Relaxed crystal structures

Sr2LaTi2O7 (I4mm), relaxed in r2SCAN:
{"group": "I4mm", "cell": {"a": 3.917, "c": 20.364}, "sites": [["Sr", "2a", 0, 0, 0], ["Sr", "2a", 0, 0, 0.1784], ["La", "2a", 0, 0, 0.3669], ["Ti", "2a", 0, 0, 0.5855], ["Ti", "2a", 0, 0, 0.7773], ["O", "2a", 0, 0, 0.4808], ["O", "2a", 0, 0, 0.6832], ["O", "2a", 0, 0, 0.88], ["O", "4b", 0, 0.5, 0.0852], ["O", "4b", 0, 0.5, 0.2831]]}

SrLaTiO4 (I4mm), relaxed in r2SCAN:
{"group": "I4mm", "cell": {"a": 3.907, "c": 12.624}, "sites": [["Ti", "2a", 0, 0, 0], ["La", "2a", 0, 0, 0.3543], ["Sr", "2a", 0, 0, 0.6417], ["O", "2a", 0, 0, 0.1702], ["O", "2a", 0, 0, 0.8332], ["O", "4b", 0, 0.5, 0.9959]]}

SrLa2Ti2O7 (I4/mmm), relaxed in r2SCAN:
{"group": "I4/mmm", "cell": {"a": 3.934, "c": 20.388}, "sites": [["Sr", "2b", 0, 0, 0.5], ["La", "4e", 0, 0, 0.3168], ["Ti", "4e", 0, 0, 0.0954], ["O", "2a", 0, 0, 0], ["O", "4e", 0, 0, 0.2017], ["O", "8g", 0, 0.5, 0.1007]]}

SrLaTiO4 (Cmcm), relaxed in r2SCAN:
{"group": "Cmcm", "cell": {"a": 5.518, "b": 12.654, "c": 5.528}, "sites": [["Ti", "4c", 0, 0.2481, 0.25], ["La", "4c", 0, 0.6093, 0.25], ["Sr", "4c", 0, 0.8955, 0.25], ["O", "4c", 0, 0.4236, 0.25], ["O", "4c", 0, 0.0861, 0.25], ["O", "8d", 0.25, 0.25, 0]]}

La2TiO4 (I4/mmm), relaxed in r2SCAN:
{"group": "I4/mmm", "cell": {"a": 3.919, "c": 12.643}, "sites": [["La", "4e", 0, 0, 0.3542], ["Ti", "2a", 0, 0, 0], ["O", "4c", 0, 0.5, 0], ["O", "4e", 0, 0, 0.1699]]}

SrLaTiO4 (P4/nmm), relaxed in r2SCAN:
{"group": "P4/nmm", "origin": 2, "cell": {"a": 3.912, "c": 12.622}, "sites": [["Ti", "2c", 0.25, 0.25, 0.2535], ["La", "2c", 0.25, 0.25, 0.8926], ["Sr", "2c", 0.25, 0.25, 0.6042], ["O", "2c", 0.25, 0.25, 0.0787], ["O", "2c", 0.25, 0.25, 0.4103], ["O", "4f", 0.75, 0.25, 0.2428]]}

SrLaTiO4 (C2/m), relaxed in r2SCAN:
{"group": "C2/m", "cell": {"a": 13.272, "b": 3.911, "c": 7.827, "beta": 107.41}, "sites": [["Ti", "2a", 0, 0, 0], ["Ti", "2c", 0, 0, 0.5], ["La", "4i", 0.3574, 0, 0.1795], ["Sr", "4i", 0.357, 0, 0.6787], ["O", "4i", 0.1706, 0, 0.0641], ["O", "4i", 0.1666, 0, 0.6107], ["O", "4i", 0.0083, 0, 0.2546], ["O", "2b", 0, 0.5, 0], ["O", "2d", 0, 0.5, 0.5]]}

SrLaTiO4 (C2/m), relaxed in r2SCAN:
{"group": "C2/m", "cell": {"a": 13.256, "b": 3.906, "c": 7.825, "beta": 106.98}, "sites": [["Ti", "4i", 1.0003, 0, 0.7489], ["La", "4i", 0.3558, 0, 0.9249], ["Sr", "4i", 0.6417, 0, 0.5688], ["O", "4i", 0.1712, 0, 0.8499], ["O", "4i", 0.8339, 0, 0.6847], ["O", "4i", 0.5022, 0, 0.7571], ["O", "2a", 0, 0, 0], ["O", "2c", 0, 0, 0.5]]}
